Relaxed structures from a DFT study of an N vacancy near the interface of Al2SiO5 on GaN(0001)

They can include metastable forms and reference structures, such as a clean host or a free molecule. Learned potentials proposed many of the starting structures, and made any amorphous part.

A reaction's end (Al30Ga75H5N74O76Si15, charge +2), relaxed in r2SCAN:
275
Lattice="11.4785 0 0 -0.4415 11.47 0 0.5053 -0.5656 23.5528" pbc="T T T"
N 3.574 0.918 0.032
N 0.982 10.135 0.036
N 0.453 1.66 0.067
N 2.677 3.961 0.077
N 8.048 5.548 0.094
N 10.266 7.844 0.066
N 7.22 8.593 0.065
N 9.366 10.863 0.089
Ga 8.446 0.716 0.508
Ga 5.372 1.482 0.494
Ga 3.616 7.526 0.533
Ga 10.669 3.008 0.639
Ga 7.552 3.727 0.554
Ga 4.485 4.512 0.577
Ga 1.396 5.295 0.614
Ga 9.858 5.997 0.602
Ga 6.67 6.816 0.636
Ga 5.833 9.826 0.569
Ga 2.8 10.551 0.592
Ga 2.229 2.191 0.682
Ga 0.573 8.326 0.651
Ga 8.921 9.073 0.732
Ga -0.347 11.372 0.717
N 8.446 0.679 2.492
N 5.376 1.437 2.484
N 7.574 3.732 2.523
N 3.594 7.555 2.537
N 5.822 9.873 2.539
N 2.272 2.187 2.614
N 10.665 2.974 2.592
N 4.488 4.494 2.554
N 1.403 5.291 2.576
N 9.802 6.033 2.569
N 6.695 6.803 2.595
N 0.54 8.328 2.592
N 2.735 10.611 2.561
N -0.369 11.369 2.64
N 8.921 9.091 2.651
Ga 6.691 0.176 3.17
Ga 3.623 0.918 3.184
Ga 0.503 1.695 3.231
Ga 8.886 2.459 3.167
Ga 5.809 3.223 3.153
Ga 2.726 3.996 3.176
Ga 11.12 4.762 3.2
Ga 8.022 5.519 3.174
Ga 4.919 6.283 3.171
Ga 1.862 7.055 3.225
Ga 10.251 7.808 3.224
Ga 7.129 8.586 3.206
Ga 4.055 9.331 3.174
Ga 0.982 10.108 3.231
Ga 9.325 10.89 3.221
N 6.686 0.168 5.147
N 8.892 2.451 5.135
N 5.806 3.225 5.125
N 2.717 3.987 5.147
N 8.017 5.517 5.142
N 4.915 6.287 5.141
N 3.604 0.927 5.164
N 0.508 1.687 5.189
N 11.116 4.75 5.156
N 1.843 7.056 5.183
N 10.236 7.822 5.181
N 7.118 8.589 5.169
N 4.038 9.343 5.154
N 0.963 10.115 5.194
N 9.329 10.882 5.175
Ga 11.536 -0.098 5.806
Ga 8.448 0.679 5.791
Ga 5.37 1.452 5.756
Ga 2.276 2.212 5.765
Ga 10.655 2.969 5.766
Ga 7.572 3.73 5.753
Ga 4.483 4.505 5.755
Ga 1.402 5.264 5.774
Ga 9.787 6.026 5.758
Ga 6.679 6.792 5.759
Ga 3.613 7.562 5.798
Ga 0.524 8.331 5.811
Ga 8.887 9.09 5.783
Ga 5.789 9.854 5.798
Ga 2.73 10.613 5.803
N 5.356 1.463 7.736
N 10.661 2.961 7.729
N 7.573 3.722 7.72
N 4.475 4.504 7.722
N 1.403 5.263 7.735
N 9.797 6.02 7.711
N 6.671 6.788 7.722
N 8.876 9.08 7.75
N 11.517 -0.105 7.78
N 8.443 0.671 7.758
N 2.261 2.218 7.77
N 3.609 7.562 7.767
N 0.53 8.349 7.779
N 5.757 9.852 7.776
N 2.72 10.633 7.818
Ga 3.606 0.956 8.306
Ga 5.802 3.255 8.35
Ga 11.118 4.743 8.33
Ga 8.018 5.524 8.294
Ga 10.222 7.809 8.322
Ga 6.667 0.17 8.351
Ga 0.477 1.68 8.359
Ga 8.904 2.459 8.358
Ga 2.728 4.021 8.372
Ga 4.921 6.27 8.387
Ga 1.848 7.041 8.366
Ga 7.1 8.57 8.367
Ga 0.947 10.14 8.428
Ga 9.301 10.848 8.407
Ga 4.006 9.32 8.471
N 8.034 5.527 10.228
N 6.602 0.198 10.294
N 0.553 1.655 10.34
N 8.948 2.461 10.332
N 5.803 3.249 10.309
N 11.143 4.721 10.29
N 1.843 7.013 10.316
N 10.217 7.774 10.274
N 7.056 8.566 10.316
N 2.73 3.973 10.378
N 4.93 6.204 10.362
N 0.888 10.143 10.41
N 9.248 10.834 10.404
N 3.966 9.231 10.475
Ga 2.433 2.088 10.669
Ga 7.598 3.773 10.846
Ga 9.791 5.992 10.825
Ga 0.464 8.258 10.844
Ga 8.38 0.698 10.938
Ga 5.311 1.478 10.905
Ga 10.724 2.969 10.949
Ga 1.394 5.255 10.942
Ga 6.698 6.761 10.91
Ga 11.433 -0.08 11.008
Ga 4.491 4.467 11.048
Ga 8.835 8.994 11
Ga 5.753 9.86 10.954
Ga 3.612 7.386 11.097
Ga 2.503 9.984 11.44
H 8.929 8.528 12.45
O 1.198 8.655 12.555
H 2.646 0.846 12.718
O 2.328 1.805 12.683
O 7.591 3.833 12.697
O 9.81 5.659 12.673
O 6.858 6.415 12.701
O 5.816 10.271 12.687
O 8.339 1.06 12.804
O 5.499 1.804 12.782
O 1.178 5.497 12.846
O 11.083 0.346 12.886
O 11.192 3.156 12.869
O 3.564 7.058 12.904
O 3.105 10.933 12.868
O 4.154 4.128 12.978
Al 7.164 2.261 13.404
Al 11.143 4.839 13.492
Al 8.224 5.428 13.502
Al 0.526 1.732 13.563
Al 4.038 2.299 13.678
Al 9.489 0.168 13.861
Al 2.259 6.494 13.866
O 8.142 10.078 13.911
Si 0.657 8.883 14.089
Si 6.462 10.064 14.116
O 10.572 8.905 14.238
Al 6.442 7.069 14.325
Si 4.382 4.764 14.516
Si 2.904 10.92 14.513
O 8.218 7.052 14.6
O 1.44 10.202 14.579
O 5.992 8.65 14.717
O 3.541 1.022 14.786
Al 8.936 8.655 14.761
O 8.836 4.488 14.866
O 5.639 5.63 14.874
O 1.179 7.514 14.883
O 7.181 2.427 15.07
O 3.007 5.434 15.149
O 6.563 -0.257 15.162
O 0.932 1.722 15.18
O 4.297 3.263 15.198
O 11.239 5.275 15.25
O 9.785 0.836 15.39
O 3.653 10.349 15.878
Si 9.819 4.786 16.047
O 8.721 9.342 16.301
Al 0.139 6.799 16.369
Si 6.819 2.461 16.587
Al 5.754 -0.388 16.689
Al 1.226 1.061 16.706
Al 3.902 2.348 16.766
O 5.488 1.495 16.87
O 10.131 3.433 16.917
Al 9.588 1.314 17
O 9.758 6.159 16.956
O 0.889 10.782 16.957
O 1.662 3.569 17.086
Al 2.762 5.008 17.056
O 11.246 8.317 17.127
O 6.664 3.907 17.226
O 2.858 1.086 17.406
O 1.489 6.261 17.373
O 7.902 1.632 17.534
Al 2.748 10.716 17.468
O 4.044 3.86 17.745
O 3.91 6.582 17.693
O 6.736 6.792 17.692
Si 8.238 9.712 17.747
O 6.618 10.126 17.723
O 11.341 1.453 17.938
Al 11.653 3.325 17.876
Si 0.457 9.508 17.887
O 2.077 9.097 18.148
O 9.454 -0.273 18.167
Al 8.449 6.739 18.205
O 4.319 10.827 18.238
Al 2.46 7.37 18.436
Si 5.352 6.894 18.499
Al 5.606 4.081 18.605
O 8.542 8.453 18.715
O 5.005 8.309 19.222
Al 5.536 10.044 19.222
O 11.254 10.149 19.17
Al 10.788 0.122 19.278
O 11.288 4.164 19.348
O 8.788 5.333 19.27
Al 7.559 1.712 19.406
O 9.151 2.577 19.522
O 5.419 5.59 19.534
O 6.2 2.781 19.62
Si 9.689 4.131 19.764
O 7.167 0.033 19.943
O 2.062 6.971 20.02
O 10.665 0.891 20.911
O 5.375 10.011 21.076
O 1.72 -0.371 21.285
O 1.391 2.564 21.296
O 2.317 4.723 21.277
O 9.379 7.279 21.298
O 6.345 7.488 21.348
O 7.628 1.929 21.36
O 4.59 2.599 21.403
O 10.03 3.853 21.383
O 2.922 9.057 21.351
O 8.056 9.819 21.355
Si 6.217 2.91 21.527
Al 0.432 4.237 21.52
O 6.675 4.454 21.49
Al 5.654 5.866 21.504
O 0.305 6.046 21.476
Si 2.393 6.353 21.473
O 4.035 6.682 21.482
Al 4.596 8.441 21.549
O 0.214 8.657 21.452
Si 6.781 10.783 21.487
Al 9.405 2.138 21.556
Al 7.923 8.108 21.729
Al 0.816 0.991 21.768
Al 3.029 3.202 21.779
Si 1.508 9.595 21.81
Si 10.865 7.321 21.862
H 4.03 0.352 22.564
H 8.516 4.991 22.627
H 9.87 10.217 22.622
N 7.175 -0.357 23.26
N 9.446 1.922 23.445
N 6.294 2.683 23.425
N 2.304 6.52 23.363
N 11.676 4.169 23.497
N 5.455 5.71 23.526
N 4.614 8.734 23.502

A reaction's end (Al30Ga75H5N74O76Si15, charge +2), relaxed in r2SCAN:
275
Lattice="11.4785 0 0 -0.4415 11.47 0 0.5053 -0.5656 23.5528" pbc="T T T"
N 3.579 0.912 0.028
N 0.987 10.131 0.039
N 0.456 1.655 0.066
N 2.682 3.957 0.068
N 8.051 5.545 0.086
N 10.274 7.84 0.065
N 7.224 8.59 0.054
N 9.373 10.862 0.09
Ga 8.45 0.716 0.505
Ga 5.377 1.483 0.488
Ga 7.553 3.724 0.546
Ga 3.622 7.521 0.52
Ga 10.672 3.006 0.629
Ga 4.489 4.508 0.568
Ga 1.397 5.287 0.599
Ga 9.862 5.989 0.585
Ga 6.675 6.814 0.625
Ga 0.578 8.323 0.648
Ga 5.839 9.823 0.561
Ga 2.807 10.545 0.585
Ga 2.235 2.188 0.669
Ga 8.923 9.069 0.717
Ga -0.34 11.369 0.716
N 8.447 0.679 2.488
N 5.381 1.435 2.478
N 7.577 3.729 2.517
N 4.491 4.49 2.547
N 3.601 7.551 2.527
N 5.827 9.872 2.533
N 2.276 2.185 2.601
N 10.666 2.974 2.583
N 1.405 5.282 2.563
N 9.804 6.025 2.555
N 6.7 6.801 2.587
N 0.544 8.325 2.598
N 8.921 9.089 2.638
N 2.737 10.608 2.564
N -0.364 11.367 2.647
Ga 5.813 3.221 3.147
Ga 6.692 0.176 3.167
Ga 3.628 0.923 3.168
Ga 0.508 1.704 3.216
Ga 8.889 2.459 3.162
Ga 2.731 3.991 3.167
Ga 11.121 4.759 3.192
Ga 8.025 5.514 3.164
Ga 4.925 6.278 3.161
Ga 1.873 7.042 3.203
Ga 10.242 7.799 3.199
Ga 7.131 8.583 3.198
Ga 4.064 9.324 3.156
Ga 0.987 10.106 3.229
Ga 9.319 10.887 3.203
N 6.684 0.168 5.145
N 3.609 0.936 5.143
N 8.896 2.45 5.13
N 5.81 3.224 5.118
N 2.722 3.978 5.137
N 11.117 4.751 5.149
N 8.019 5.512 5.132
N 4.919 6.285 5.133
N 4.048 9.337 5.14
N 0.512 1.702 5.174
N 1.858 7.036 5.162
N 10.22 7.812 5.157
N 7.122 8.588 5.163
N 0.964 10.112 5.237
N 9.316 10.881 5.157
Ga 11.503 -0.061 5.75
Ga 4.486 4.501 5.749
Ga 6.684 6.787 5.75
Ga 0.512 8.272 5.734
Ga 8.443 0.684 5.789
Ga 5.369 1.457 5.759
Ga 2.284 2.209 5.774
Ga 10.653 2.974 5.769
Ga 7.574 3.727 5.751
Ga 1.407 5.247 5.768
Ga 9.783 6.016 5.754
Ga 3.623 7.559 5.791
Ga 8.887 9.091 5.776
Ga 5.796 9.853 5.797
Ga 2.777 10.632 5.76
N 5.346 1.464 7.726
N 10.665 2.959 7.73
N 7.578 3.719 7.714
N 4.475 4.502 7.711
N 1.406 5.252 7.724
N 9.8 6.02 7.707
N 6.679 6.786 7.708
N 0.516 8.286 7.728
N 8.884 9.089 7.743
N 11.501 -0.086 7.758
N 8.451 0.671 7.753
N 2.265 2.211 7.762
N 3.614 7.569 7.759
N 5.751 9.853 7.773
N 2.731 10.647 7.816
Ga 0.927 10.095 7.943
Ga 6.667 0.18 8.34
Ga 5.805 3.255 8.347
Ga 11.121 4.742 8.337
Ga 8.02 5.518 8.295
Ga 10.202 7.803 8.329
Ga 3.61 0.988 8.401
Ga 0.493 1.698 8.382
Ga 8.906 2.459 8.374
Ga 2.732 4.008 8.382
Ga 4.93 6.264 8.374
Ga 1.867 7.016 8.354
Ga 7.101 8.568 8.355
Ga 9.294 10.853 8.431
Ga 4.005 9.32 8.496
H 1.428 10.757 9.908
N 8.055 5.535 10.224
N 6.605 0.212 10.265
N 0.539 1.673 10.348
N 8.944 2.462 10.342
N 5.809 3.254 10.298
N 11.146 4.739 10.292
N 4.951 6.201 10.338
N 1.856 7.027 10.294
N 10.25 7.817 10.279
N 7.076 8.564 10.291
N 2.734 3.994 10.364
N 9.266 10.853 10.422
N 3.969 9.239 10.499
N 0.997 10.264 10.692
Ga 2.383 2.142 10.829
Ga 9.805 6.017 10.839
Ga 0.51 8.279 10.83
Ga 5.297 1.479 10.883
Ga 7.598 3.779 10.856
Ga 6.713 6.765 10.899
Ga 5.769 9.866 10.932
Ga 8.359 0.698 10.976
Ga 10.708 2.993 10.98
Ga 1.4 5.264 10.954
Ga 8.831 9.017 11.017
Ga 11.399 -0.005 11.114
Ga 4.502 4.47 11.053
Ga 3.64 7.373 11.069
Ga 2.615 9.879 11.733
H 8.924 8.586 12.474
O 1.174 8.604 12.576
O 6.155 10.351 12.589
O 2.308 1.974 12.704
O 7.559 3.829 12.704
O 9.798 5.664 12.678
O 6.864 6.413 12.683
O 8.352 1.093 12.831
O 5.44 1.782 12.761
O 1.167 5.516 12.847
O 11.099 0.397 12.943
O 11.179 3.167 12.872
O 4.178 4.162 12.933
O 3.552 7.075 12.872
O 3.532 10.434 13.143
Al 7.106 2.251 13.401
Al 0.668 1.781 13.536
Al 11.134 4.84 13.503
Al 8.211 5.419 13.514
Al 3.895 2.199 13.619
Al 9.51 0.227 13.915
Al 2.278 6.487 13.863
O 8.205 10.112 14.034
Si 0.659 8.861 14.124
Si 6.51 10.083 14.105
Al 6.42 7.061 14.3
O 10.579 8.826 14.291
Si 4.39 4.717 14.48
O 8.191 7.05 14.61
O 5.965 8.659 14.609
O 1.425 10.211 14.552
Si 2.954 10.817 14.594
O 3.507 0.928 14.771
Al 8.937 8.641 14.821
O 8.85 4.482 14.869
O 5.644 5.597 14.85
O 1.225 7.512 14.912
O 7.166 2.415 15.066
O 4.231 3.207 15.132
O 3.032 5.429 15.133
O 6.504 -0.282 15.16
O 0.902 1.769 15.198
O 11.24 5.287 15.262
O 9.781 0.84 15.463
O 3.635 10.309 16.009
Si 9.819 4.794 16.059
Al 0.154 6.8 16.373
O 8.73 9.264 16.387
Si 6.8 2.453 16.582
Al 5.728 -0.389 16.713
Al 1.202 1.029 16.679
Al 3.866 2.354 16.74
O 5.46 1.501 16.864
O 10.134 3.45 16.949
Al 9.58 1.349 17.05
Al 2.782 5.03 17.034
O 9.749 6.17 16.962
O 0.884 10.763 16.969
O 1.68 3.602 17.093
O 6.678 3.905 17.218
O 11.261 8.3 17.165
O 2.826 1.1 17.413
O 1.506 6.271 17.376
O 7.874 1.623 17.542
Al 2.741 10.744 17.551
O 4.065 3.875 17.703
O 3.918 6.605 17.695
O 6.737 6.804 17.705
O 6.602 10.123 17.742
Si 8.224 9.708 17.802
Al 11.679 3.325 17.877
Si 0.457 9.502 17.917
O 11.344 1.453 17.952
O 9.433 -0.27 18.209
Al 8.45 6.752 18.217
O 2.074 9.113 18.211
O 4.317 10.881 18.312
Al 2.463 7.38 18.443
Si 5.352 6.905 18.511
Al 5.611 4.086 18.587
O 8.506 8.456 18.794
Al 5.532 10.057 19.247
O 11.242 10.152 19.189
Al 10.787 0.129 19.285
O 8.797 5.331 19.27
O 4.999 8.316 19.252
Al 7.554 1.71 19.403
O 11.303 4.149 19.365
O 9.156 2.567 19.506
O 5.416 5.588 19.533
O 6.203 2.792 19.62
Si 9.693 4.123 19.755
O 7.17 0.034 19.96
O 2.067 6.971 20.025
O 10.668 0.893 20.921
O 5.385 10.011 21.099
O 1.728 -0.374 21.288
O 1.4 2.555 21.289
O 2.322 4.717 21.27
O 9.387 7.271 21.302
O 6.351 7.483 21.345
O 7.633 1.936 21.357
O 4.596 2.593 21.401
O 10.024 3.847 21.378
O 2.931 9.057 21.357
O 8.07 9.826 21.371
Si 6.221 2.913 21.515
Al 0.434 4.229 21.487
O 6.682 4.456 21.491
Al 5.659 5.862 21.495
O 0.311 6.04 21.475
Si 2.396 6.346 21.471
O 4.039 6.676 21.488
Al 4.604 8.434 21.536
O 0.222 8.652 21.454
Si 6.791 10.784 21.498
Al 9.408 2.136 21.556
Al 7.93 8.108 21.71
Al 0.821 0.987 21.766
Al 3.035 3.197 21.77
Si 1.514 9.592 21.809
Si 10.873 7.316 21.859
H 4.038 0.344 22.56
H 8.516 4.985 22.619
H 9.878 10.222 22.623
N 7.182 -0.356 23.267
N 9.448 1.919 23.444
N 6.297 2.681 23.42
N 2.307 6.515 23.363
N 11.679 4.162 23.48
N 5.461 5.705 23.523
N 4.62 8.729 23.501

A reaction's end (Al30Ga75H5N74O76Si15, charge +2), relaxed in r2SCAN:
275
Lattice="11.4785 0 0 -0.4415 11.47 0 0.5053 -0.5656 23.5528" pbc="T T T"
N 3.58 0.922 0.037
N 0.989 10.14 0.042
N 0.458 1.663 0.069
N 2.683 3.964 0.08
N 8.054 5.554 0.097
N 10.272 7.849 0.07
N 7.226 8.6 0.068
N 9.372 10.868 0.095
Ga 8.451 0.72 0.512
Ga 5.378 1.488 0.498
Ga 3.623 7.532 0.535
Ga 10.675 3.011 0.639
Ga 7.558 3.732 0.555
Ga 4.492 4.516 0.577
Ga 1.401 5.299 0.611
Ga 9.865 6.002 0.602
Ga 6.677 6.824 0.637
Ga 5.839 9.833 0.573
Ga 2.807 10.556 0.596
Ga 2.235 2.194 0.684
Ga 0.579 8.332 0.654
Ga 8.927 9.079 0.737
Ga -0.34 11.377 0.722
N 8.455 0.683 2.499
N 5.385 1.441 2.49
N 7.583 3.737 2.527
N 3.6 7.564 2.542
N 5.83 9.88 2.547
N 2.281 2.19 2.617
N 10.674 2.978 2.594
N 4.496 4.499 2.555
N 1.411 5.298 2.575
N 9.811 6.041 2.57
N 6.704 6.811 2.599
N 0.547 8.336 2.596
N 2.744 10.618 2.569
N -0.361 11.375 2.647
N 8.928 9.099 2.658
Ga 6.7 0.183 3.178
Ga 3.633 0.925 3.191
Ga 0.513 1.7 3.236
Ga 8.897 2.463 3.171
Ga 5.817 3.228 3.155
Ga 2.733 4 3.174
Ga 11.128 4.767 3.199
Ga 8.032 5.525 3.172
Ga 4.926 6.289 3.167
Ga 1.867 7.062 3.226
Ga 10.259 7.815 3.227
Ga 7.136 8.594 3.212
Ga 4.064 9.339 3.18
Ga 0.991 10.115 3.238
Ga 9.334 10.897 3.231
N 8.906 2.453 5.14
N 5.817 3.229 5.128
N 2.724 3.992 5.143
N 8.03 5.524 5.14
N 4.922 6.295 5.138
N 6.699 0.175 5.16
N 3.62 0.935 5.173
N 0.522 1.692 5.194
N 11.124 4.757 5.154
N 1.847 7.066 5.186
N 10.246 7.833 5.186
N 7.127 8.598 5.181
N 4.049 9.354 5.167
N 0.976 10.126 5.204
N 9.342 10.891 5.189
Ga 7.585 3.735 5.746
Ga 4.489 4.511 5.747
Ga 11.551 -0.088 5.822
Ga 8.459 0.687 5.806
Ga 5.384 1.459 5.77
Ga 2.29 2.218 5.775
Ga 10.671 2.975 5.768
Ga 1.411 5.268 5.77
Ga 9.801 6.034 5.756
Ga 6.688 6.794 5.752
Ga 3.619 7.569 5.794
Ga 0.533 8.343 5.819
Ga 8.898 9.099 5.791
Ga 5.8 9.865 5.809
Ga 2.741 10.626 5.815
N 10.684 2.968 7.728
N 7.592 3.726 7.709
N 4.478 4.512 7.708
N 1.413 5.266 7.726
N 9.814 6.034 7.709
N 6.68 6.784 7.715
N 11.535 -0.095 7.8
N 8.452 0.677 7.783
N 5.384 1.469 7.756
N 2.283 2.222 7.774
N 3.611 7.571 7.763
N 0.536 8.369 7.792
N 8.882 9.092 7.764
N 5.77 9.86 7.809
N 2.738 10.651 7.839
Ga 3.627 0.978 8.333
Ga 5.817 3.282 8.341
Ga 11.132 4.751 8.331
Ga 8.039 5.523 8.277
Ga 10.229 7.819 8.334
Ga 7.11 8.56 8.349
Ga 6.682 0.17 8.381
Ga 0.505 1.694 8.381
Ga 8.928 2.475 8.356
Ga 2.736 4.023 8.381
Ga 4.921 6.274 8.37
Ga 1.845 7.044 8.354
Ga 9.32 10.86 8.424
Ga 4.008 9.325 8.466
Ga 0.968 10.157 8.457
N 8.072 5.502 10.207
N 6.656 0.453 10.325
N 9 2.514 10.324
N 5.808 3.339 10.289
N 11.151 4.742 10.287
N 4.924 6.236 10.342
N 1.804 7.01 10.299
N 10.209 7.795 10.289
N 7.086 8.487 10.304
N 0.569 1.672 10.351
N 2.734 4.007 10.366
N 9.265 10.85 10.423
N 3.908 9.191 10.477
N 0.924 10.162 10.453
Ga 2.399 2.155 10.835
Ga 7.61 3.766 10.849
Ga 9.806 6.002 10.839
Ga 0.459 8.277 10.849
Ga 5.186 1.618 10.862
Ga 6.724 6.662 10.879
Ga 11.465 -0.059 11.045
Ga 8.491 0.79 10.962
Ga 10.756 2.999 10.974
Ga 1.388 5.257 10.954
Ga 8.84 9.016 11.025
H 6.53 -0.168 11.134
Ga 4.485 4.51 11.06
Ga 3.537 7.331 11.079
Ga 5.646 9.353 11.107
Ga 2.501 9.98 11.56
H 8.873 8.55 12.475
O 6.119 10.372 12.481
O 1.171 8.623 12.565
O 2.307 2 12.707
O 7.581 3.818 12.697
O 9.799 5.657 12.683
O 6.859 6.375 12.676
O 8.356 1.089 12.823
O 5.441 1.808 12.752
O 11.118 0.385 12.896
O 11.175 3.163 12.873
O 4.175 4.174 12.938
O 1.165 5.512 12.851
O 3.549 7.054 12.883
O 3.437 10.473 13.012
Al 7.106 2.252 13.392
Al 0.671 1.771 13.517
Al 11.139 4.833 13.503
Al 8.216 5.406 13.511
Al 3.895 2.215 13.615
Al 9.539 0.223 13.883
Al 2.259 6.492 13.873
Si 6.505 10.101 14.032
O 8.182 10.121 13.963
Si 0.649 8.875 14.102
Al 6.413 7.048 14.282
O 10.564 8.866 14.259
O 5.929 8.663 14.437
Si 4.373 4.726 14.487
O 1.413 10.222 14.538
Si 2.943 10.817 14.515
O 8.176 7.063 14.598
O 3.523 0.919 14.731
Al 8.929 8.652 14.781
O 8.821 4.489 14.885
O 5.624 5.611 14.861
O 1.193 7.519 14.903
O 6.474 -0.287 15.089
O 7.17 2.404 15.059
O 4.221 3.213 15.136
O 3.015 5.432 15.142
O 0.894 1.757 15.181
O 11.229 5.28 15.259
O 9.776 0.82 15.443
O 3.634 10.293 15.934
Si 9.811 4.788 16.06
O 8.695 9.301 16.331
Al 0.138 6.8 16.375
Si 6.802 2.452 16.575
Al 5.716 -0.394 16.665
Al 1.199 1.024 16.663
Al 3.87 2.356 16.743
O 5.463 1.492 16.842
O 10.129 3.436 16.934
Al 9.582 1.345 17.029
Al 2.771 5.025 17.041
O 9.746 6.165 16.96
O 0.873 10.756 16.951
O 1.675 3.595 17.089
O 6.664 3.902 17.209
O 11.234 8.304 17.155
O 2.83 1.085 17.375
O 1.494 6.271 17.374
O 7.879 1.629 17.534
Al 2.733 10.721 17.487
O 4.058 3.871 17.711
O 3.91 6.598 17.696
O 6.731 6.798 17.689
O 6.596 10.14 17.703
Si 8.218 9.72 17.765
O 11.343 1.449 17.94
Al 11.671 3.319 17.871
Si 0.447 9.5 17.906
O 9.437 -0.27 18.187
Al 8.443 6.75 18.211
O 2.066 9.102 18.18
O 4.305 10.857 18.257
Al 2.456 7.375 18.443
Si 5.351 6.904 18.503
Al 5.609 4.088 18.589
O 8.507 8.464 18.746
O 5.011 8.321 19.23
Al 5.526 10.065 19.222
O 11.244 10.153 19.182
Al 10.783 0.128 19.28
O 11.294 4.156 19.347
O 8.791 5.335 19.27
Al 7.552 1.715 19.4
O 9.151 2.574 19.51
O 5.421 5.593 19.531
O 6.2 2.794 19.618
Si 9.692 4.129 19.756
O 7.164 0.035 19.942
O 2.065 6.971 20.027
O 10.667 0.896 20.915
O 5.375 10.02 21.083
O 1.726 -0.368 21.289
O 1.397 2.566 21.298
O 2.322 4.726 21.282
O 9.383 7.287 21.303
O 7.629 1.931 21.357
O 4.595 2.6 21.406
O 10.029 3.85 21.378
O 6.351 7.494 21.351
O 2.928 9.058 21.358
O 8.061 9.832 21.364
Si 6.22 2.916 21.524
Al 0.434 4.238 21.512
O 6.68 4.459 21.493
Al 5.661 5.871 21.503
O 0.301 6.045 21.478
Si 2.402 6.355 21.477
O 4.043 6.685 21.486
Al 4.604 8.446 21.549
O 0.221 8.659 21.458
Si 6.782 10.791 21.49
Al 9.407 2.139 21.557
Al 7.928 8.119 21.727
Al 0.82 0.993 21.768
Al 3.033 3.204 21.782
Si 1.514 9.599 21.814
Si 10.869 7.324 21.864
H 4.038 0.356 22.569
H 8.522 4.996 22.629
H 9.877 10.223 22.629
N 7.179 -0.351 23.266
N 9.449 1.925 23.448
N 6.3 2.687 23.427
N 2.309 6.525 23.366
N 11.68 4.171 23.495
N 5.462 5.715 23.531
N 4.621 8.739 23.507
